Relaxed crystal structures

K2NbCl6 (P4/mnc), relaxed in r2SCAN:
{"group": "P4/mnc", "cell": {"a": 6.867, "c": 10.528}, "sites": [["K", "4d", 0, 0.5, 0.25], ["Nb", "2a", 0, 0, 0], ["Cl", "4e", 0, 0, 0.2331], ["Cl", "8h", 0.1914, 0.2943, 0]]}

KRu2Cl6 (P-31m), relaxed in r2SCAN:
{"group": "P-31m", "cell": {"a": 6.081, "c": 7.238}, "sites": [["Ru", "2c", "1/3", "2/3", 0], ["K", "1b", 0, 0, 0.5], ["Cl", "6k", 0.3525, 0, 0.1857]]}

LiRu2Cl6 (P-31m), relaxed in r2SCAN:
{"group": "P-31m", "cell": {"a": 6.076, "c": 5.679}, "sites": [["Ru", "2c", "1/3", "2/3", 0], ["Li", "1b", 0, 0, 0.5], ["Cl", "6k", 0.3489, 0, 0.2333]]}

NaOs2Cl6 (C2/m), relaxed in r2SCAN:
{"group": "C2/m", "cell": {"a": 6.291, "b": 10.29, "c": 6.185, "beta": 90.47}, "sites": [["Os", "4g", 0, 0.3383, 0], ["Na", "2c", 0, 0, 0.5], ["Cl", "4i", 0.3522, 0, 0.2303], ["Cl", "8j", 0.8233, 0.177, 0.2069]]}

NaEu2Cl6 (P-3), relaxed in r2SCAN:
{"group": "P-3", "cell": {"a": 7.518, "c": 4.349}, "sites": [["Eu", "2d", "1/3", "2/3", 0.2496], ["Na", "1a", 0, 0, 0], ["Cl", "6g", 0.3861, 0.3017, 0.2497]]}

MgHg2Cl6 (C2/m), relaxed in r2SCAN:
{"group": "C2/m", "cell": {"a": 6.208, "b": 12.586, "c": 5.853, "beta": 96.17}, "sites": [["Hg", "4g", 0, 0.3527, 0], ["Mg", "2c", 0, 0, 0.5], ["Cl", "4i", 0.296, 0, 0.2648], ["Cl", "8j", 0.8244, 0.1617, 0.2627]]}

LiYb2Cl6 (P-31m), relaxed in r2SCAN:
{"group": "P-31m", "cell": {"a": 6.732, "c": 5.856}, "sites": [["Li", "1a", 0, 0, 0], ["Yb", "2d", "1/3", "2/3", 0.5], ["Cl", "6k", 0.3367, 0, 0.2504]]}

LiLu2Cl6 (C2/m), relaxed in r2SCAN:
{"group": "C2/m", "cell": {"a": 6.583, "b": 10.942, "c": 6.068, "beta": 91.34}, "sites": [["Lu", "4g", 0, 0.35, 0], ["Li", "2c", 0, 0, 0.5], ["Cl", "4i", 0.3197, 0, 0.2722], ["Cl", "8j", 0.8307, 0.1719, 0.2404]]}

Pb2YbCl6 (C2/m), relaxed in r2SCAN:
{"group": "C2/m", "cell": {"a": 22.412, "b": 4.277, "c": 5.714, "beta": 107.61}, "sites": [["Yb", "2a", 0, 0, 0], ["Pb", "4i", 0.175, 0.5, 0.1406], ["Cl", "4i", 0.104, 0, 0.8471], ["Cl", "4i", 0.0578, 0.5, 0.2883], ["Cl", "4i", 0.2724, 0, 0.277]]}

Pb2HgCl6 (C2/m), no spin, relaxed in r2SCAN:
{"group": "C2/m", "cell": {"a": 21.997, "b": 4.281, "c": 5.7, "beta": 107.53}, "sites": [["Hg", "2a", 0, 0, 0], ["Pb", "4i", 0.1735, 0.5, 0.1469], ["Cl", "4i", 0.1016, 0, 0.8487], ["Cl", "4i", 0.0573, 0.5, 0.2909], ["Cl", "4i", 0.2732, 0, 0.28]]}

Pb2YbCl6 (P21/m), no spin, relaxed in r2SCAN:
{"group": "P2_1/m", "cell": {"a": 22.117, "b": 4.261, "c": 5.797, "beta": 99.59}, "sites": [["Pb", "2e", 0.0891, 0.25, 0.1188], ["Yb", "2e", 0.2562, 0.75, 0.1579], ["Pb", "2e", 0.4274, 0.25, 0.1816], ["Cl", "2e", 0.3559, 0.75, 0.9361], ["Cl", "2e", 0.3144, 0.25, 0.4032], ["Cl", "2e", 0.5226, 0.75, 0.2636], ["Cl", "2e", 0.1594, 0.75, 0.3866], ["Cl", "2e", 0.1971, 0.25, 0.9065], ["Cl", "2e", 0.0431, 0.75, 0.8007]]}

PbYb2Cl6 (P21/m), relaxed in r2SCAN:
{"group": "P2_1/m", "cell": {"a": 21.578, "b": 4.139, "c": 5.868, "beta": 99.64}, "sites": [["Yb", "2e", 0.0827, 0.25, 0.0443], ["Yb", "2e", 0.2484, 0.75, 0.1374], ["Pb", "2e", 0.4255, 0.25, 0.1818], ["Cl", "2e", 0.3511, 0.75, 0.9273], ["Cl", "2e", 0.304, 0.25, 0.394], ["Cl", "2e", 0.5244, 0.75, 0.2599], ["Cl", "2e", 0.1377, 0.75, 0.314], ["Cl", "2e", 0.191, 0.25, 0.8642], ["Cl", "2e", 0.0266, 0.75, 0.7748]]}
